Relaxed structures from a DFT study of interstitial Si in B4C (Cm)

They can include metastable forms and reference structures, such as a clean host or a free molecule. Learned potentials proposed many of the starting structures, and made any amorphous part.

A periodic cell (B96C24Si, charge -2), relaxed in DD-RSH-CAM:
121
Lattice="-4.8622 0 8.8409 -8.7521 -5.594 -0.0004 8.7521 -5.594 0.0004" pbc="T T T"
B 0.889 -9.738 0.484
B 0.845 -7.007 0.507
B -3.502 -6.918 0.521
B 5.243 -6.937 0.514
B -3.492 -4.223 0.52
B 0.852 -4.156 0.511
B 5.266 -4.222 0.511
B 0.903 -1.448 0.478
B -1.984 -9.281 1.338
B -1.999 -7.48 1.338
B -6.347 -6.505 1.301
B 2.354 -6.477 1.334
B -6.346 -4.688 1.291
B 2.351 -4.679 1.34
B -2.01 -3.682 1.33
B -2.001 -1.891 1.329
B -0.543 -10.266 1.356
B -4.931 -7.486 1.403
B 3.789 -7.462 1.413
B -0.592 -6.484 1.422
B -0.595 -4.664 1.42
B -4.945 -3.684 1.397
B 3.807 -3.701 1.409
B -0.545 -0.927 1.355
B 0.99 -9.746 2.206
B -3.463 -4.204 2.248
B 0.983 -1.467 2.226
B -3.439 -6.963 2.263
B 0.919 -7.004 2.263
B 5.306 -6.954 2.257
B 5.324 -4.215 2.26
B 0.905 -4.131 2.288
B -8.612 -5.593 2.658
B -6.882 -5.599 2.716
B -2.587 -2.81 2.748
B -2.56 -8.378 2.785
B 1.793 -5.576 2.782
B -4.351 -8.392 2.882
B 0.002 -5.57 2.891
B -4.376 -2.783 2.877
C 1.039 -8.395 3.088
C -3.321 -5.584 3.087
C 5.415 -5.581 3.079
C 1 -2.794 3.141
B -0.302 -8.425 3.609
B -4.659 -5.57 3.578
B 4.086 -5.585 3.572
C -1.745 -2.847 4.021
B -0.245 -2.546 4.018
C -1.65 -8.354 4.097
C -6.006 -5.586 4.075
C 2.748 -5.593 4.072
C -5.069 -8.399 4.369
B 1.923 -8.37 4.415
Si -9.296 -5.666 4.363
B -2.446 -5.582 4.41
C -0.715 -5.572 4.382
C -5.097 -2.785 4.383
B 1.995 -2.82 4.372
B 6.23 -5.595 4.463
B -5.902 -6.965 4.943
B -1.556 -6.996 4.934
B 2.815 -6.941 4.939
B -5.972 -4.214 4.943
B 2.845 -4.243 4.936
B -1.603 -4.144 4.909
B -1.915 -1.587 4.931
B -1.637 -9.68 5.021
C -8.96 -7.265 5.263
B -0.061 -4.67 5.738
B -4.458 -3.694 5.75
B -4.419 -9.298 5.759
B -4.379 -7.517 5.751
B -2.99 -6.493 5.848
B -0.058 -6.461 5.753
B -3.022 -4.679 5.846
B 1.418 -3.733 5.841
B -4.45 -1.893 5.781
B -3.041 -10.257 5.897
B -7.27 -7.53 5.902
B 1.381 -7.428 5.851
B -8.819 -4.496 5.891
B -7.398 -3.597 5.9
B -3.049 -0.912 5.939
B -8.376 -6.119 6.196
B -10.065 -7.067 6.589
B -1.573 -9.704 6.745
B -5.738 -6.967 6.684
B -1.484 -6.984 6.684
B 2.886 -6.956 6.689
B -5.882 -4.23 6.687
B -1.5 -4.154 6.677
B 2.906 -4.225 6.68
B -4.944 -8.397 7.194
B -0.618 -5.565 7.198
B -5.002 -2.802 7.204
B -6.73 -8.402 7.331
B -2.423 -5.574 7.323
B -11.209 -5.53 7.345
B -6.78 -2.77 7.336
B -9.475 -5.542 7.362
C -1.36 -8.318 7.533
C -5.814 -5.615 7.486
C 3.038 -5.588 7.5
C -1.314 -2.777 7.5
B -7.332 -5.767 7.552
B -2.678 -2.767 7.93
B -2.7 -8.393 7.977
B 1.689 -5.588 7.971
C -4.032 -8.373 8.493
C 0.346 -5.576 8.479
C -4.015 -2.806 8.458
C -8.438 -5.552 8.565
B -9.211 -8.381 8.826
C -7.483 -8.371 8.815
B -0.48 -8.37 8.832
C -11.884 -5.576 8.794
B -4.959 -5.58 8.816
C -3.17 -5.581 8.806
C -7.514 -2.783 8.812
B -4.839 -0.001 8.8

A periodic cell (B96C24Si, charge +3, net moment 1 μB), relaxed in r2SCAN with forces of up to 0.19 eV/Å left:
121
Lattice="-4.8622 0 8.8409 -8.7521 -5.594 -0.0004 8.7521 -5.594 0.0004" pbc="T T T"
B -0.005 -0.011 -0.001
B 0.86 -9.749 0.523
B -3.502 -6.959 0.52
B 0.862 -7.027 0.525
B 5.195 -6.93 0.515
B -3.56 -4.254 0.514
B 0.918 -4.158 0.512
B 5.251 -4.226 0.518
B 0.925 -1.432 0.514
B -1.993 -9.292 1.339
B -1.992 -7.492 1.338
B -6.338 -6.478 1.344
B 2.373 -6.498 1.344
B -6.379 -4.682 1.332
B 2.409 -4.701 1.347
B -2.076 -3.713 1.319
B -2.072 -1.883 1.318
B -0.573 -10.268 1.436
B -4.936 -7.48 1.433
B 3.777 -7.481 1.432
B -0.575 -6.507 1.44
B -4.978 -3.696 1.433
B 3.814 -3.698 1.434
B -0.548 -4.677 1.46
B -0.543 -0.912 1.468
B 0.943 -9.749 2.272
B -7.733 -6.985 2.301
B -3.424 -6.97 2.265
B 0.941 -7.024 2.274
B 5.286 -6.946 2.282
B -3.469 -4.236 2.282
B 1.005 -4.191 2.305
B 5.327 -4.214 2.264
Si -0.586 -2.801 2.449
B -2.543 -8.389 2.784
B -6.911 -5.561 2.802
B 1.837 -5.615 2.807
B -2.649 -2.793 2.826
B -4.324 -8.388 2.901
B -8.72 -5.561 2.921
B 0.028 -5.619 2.927
B -4.405 -2.794 2.917
C 1.07 -8.387 3.103
C -3.303 -5.601 3.09
C 5.449 -5.583 3.091
C 1.117 -2.783 3.172
B -0.27 -8.387 3.59
B -4.64 -5.594 3.579
B 4.111 -5.589 3.579
C -1.611 -8.388 4.083
C -5.976 -5.579 4.09
C 2.775 -5.602 4.09
C -1.505 -2.798 4.088
B -6.651 -8.388 4.384
C -4.993 -8.383 4.411
B 1.934 -8.389 4.427
C -9.461 -5.574 4.387
B -2.448 -5.601 4.415
C -0.709 -5.604 4.394
B 6.306 -5.584 4.413
C -5.093 -2.795 4.406
B 0.156 -2.772 4.502
B -1.564 -9.744 4.941
B -1.562 -7.032 4.942
B -5.896 -6.927 4.947
B 2.848 -4.256 4.946
B -1.587 -4.175 4.938
B -1.584 -1.42 4.932
B 2.813 -6.958 4.954
B -5.937 -4.226 4.955
B -8.836 -6.494 5.71
B -0.081 -4.699 5.721
B -4.412 -9.298 5.778
B -7.37 -7.497 5.802
B -4.407 -7.486 5.779
B -0.047 -6.502 5.766
B -8.794 -4.687 5.755
B -4.431 -3.697 5.772
B 1.371 -3.689 5.807
B -4.43 -1.898 5.767
B -2.999 -10.28 5.857
B 1.372 -7.479 5.857
B -3 -6.498 5.862
B -3.018 -4.685 5.85
B -7.381 -3.7 5.86
B -3.017 -0.905 5.853
B -1.477 -9.765 6.69
B -5.855 -6.956 6.704
B -1.483 -7.015 6.691
B 2.888 -6.968 6.699
B -5.865 -4.213 6.7
B -1.499 -4.169 6.689
B 2.901 -4.229 6.699
B -1.499 -1.424 6.687
B -5.004 -8.39 7.221
B -9.357 -5.604 7.203
B -0.608 -5.585 7.205
B -4.985 -2.793 7.218
B -6.808 -8.393 7.316
B -11.156 -5.597 7.319
B -2.406 -5.588 7.322
B -6.783 -2.793 7.325
C -1.368 -8.39 7.514
C -5.742 -5.586 7.525
C 3.015 -5.596 7.524
C -1.347 -2.795 7.5
B -2.716 -8.39 7.997
B -7.087 -5.589 7.993
B 1.668 -5.592 7.991
B -2.69 -2.796 7.975
C -4.061 -8.388 8.51
C -8.425 -5.601 8.498
C 0.329 -5.584 8.499
C -4.024 -2.794 8.51
C -7.512 -8.389 8.806
B -0.508 -8.39 8.832
C -11.88 -5.603 8.813
B -4.864 -5.582 8.837
C -3.126 -5.582 8.815
C -7.523 -2.794 8.805
B -0.49 -2.795 8.834

A periodic cell (B96C24Si, charge +1, net moment 1 μB), relaxed in r2SCAN:
121
Lattice="-4.8622 0 8.8409 -8.7521 -5.594 -0.0004 8.7521 -5.594 0.0004" pbc="T T T"
B -0.094 -5.598 0.054
B 0.857 -9.772 0.514
B 5.219 -6.978 0.511
B -3.5 -6.931 0.491
B -3.496 -4.259 0.491
B 5.221 -4.213 0.51
B 0.857 -1.417 0.514
B 0.767 -7.115 0.59
B 0.764 -4.07 0.591
B -2.009 -9.284 1.317
B -2.032 -7.492 1.318
B -6.389 -6.481 1.333
B -6.387 -4.711 1.331
B -2.032 -3.699 1.32
B -2.01 -1.909 1.315
B -0.59 -10.279 1.418
B -4.936 -7.395 1.409
B -0.652 -6.516 1.448
B -0.652 -4.672 1.445
B -4.933 -3.794 1.41
B -0.591 -0.908 1.42
B 3.833 -7.664 1.457
B 2.309 -6.923 1.487
B 2.303 -4.265 1.486
B 3.834 -3.527 1.46
C 2.964 -5.59 1.905
B 0.929 -9.779 2.264
B 0.782 -7.078 2.335
B 5.337 -6.979 2.257
B -3.428 -6.946 2.256
B -3.427 -4.244 2.255
B 5.339 -4.212 2.256
B 0.778 -4.107 2.337
B 0.928 -1.408 2.264
B -2.559 -8.385 2.767
B -6.945 -5.593 2.787
B -2.559 -2.803 2.768
B -4.327 -8.351 2.915
B -8.753 -5.594 2.894
B -0.042 -5.595 2.909
B -4.328 -2.839 2.914
B 1.672 -5.59 2.968
C 1.063 -8.443 3.129
C -3.281 -5.595 3.075
B 3.948 -5.594 3.13
C 5.423 -5.595 3.066
C 1.065 -2.744 3.131
B -4.63 -5.592 3.55
B -0.281 -8.447 3.585
B -0.279 -2.741 3.59
C -1.624 -8.404 4.05
C -5.971 -5.592 4.058
C 2.754 -5.592 4.117
C -1.623 -2.783 4.052
B -6.786 -8.374 4.42
C -5.06 -8.379 4.39
C -9.482 -5.592 4.376
B -2.412 -5.596 4.376
C -0.697 -5.594 4.369
B 6.256 -5.596 4.389
B -6.787 -2.814 4.42
C -5.064 -2.806 4.39
B -1.585 -9.763 4.923
B -1.533 -7.044 4.889
B 2.837 -6.956 4.93
B -5.923 -6.941 4.937
B -5.921 -4.246 4.937
B 2.841 -4.229 4.927
B -1.535 -4.146 4.89
B -1.585 -1.425 4.922
B -8.816 -6.493 5.745
B -0.006 -6.507 5.702
B -8.816 -4.697 5.744
B -0.006 -4.685 5.7
B -3.023 -10.282 5.834
B -4.424 -9.291 5.757
B -7.375 -7.466 5.838
B -4.413 -7.489 5.753
B 1.394 -7.495 5.82
B -2.971 -6.515 5.781
B -2.971 -4.672 5.78
B -7.375 -3.718 5.842
B -4.415 -3.704 5.758
B 1.394 -3.691 5.823
B -4.427 -1.9 5.755
B -3.023 -0.905 5.835
B -1.425 -7.038 6.612
B -1.427 -4.151 6.612
B -1.506 -9.769 6.671
B -5.854 -6.962 6.687
B 2.881 -6.971 6.678
B -5.857 -4.225 6.687
B 2.886 -4.219 6.676
B -1.506 -1.42 6.669
B -2.262 -5.595 7.084
B -0.536 -5.594 7.122
B -4.996 -8.392 7.198
B -9.381 -5.594 7.186
B -4.999 -2.794 7.2
B -6.792 -8.386 7.301
B -11.176 -5.595 7.308
B -6.792 -2.804 7.302
C -1.382 -8.383 7.492
C -5.733 -5.597 7.517
C 2.993 -5.594 7.505
C -1.383 -2.807 7.491
B -2.734 -8.416 7.959
B -7.087 -5.594 7.955
B 1.656 -5.595 8.006
B -2.736 -2.77 7.957
C -4.069 -8.419 8.503
C -8.422 -5.594 8.464
C 0.305 -5.595 8.499
C -4.07 -2.767 8.504
B -9.253 -8.357 8.808
C -7.528 -8.385 8.785
C -11.902 -5.594 8.802
Si -2.94 -5.591 8.798
B 3.866 -5.595 8.826
B -9.252 -2.836 8.808
C -7.527 -2.803 8.786
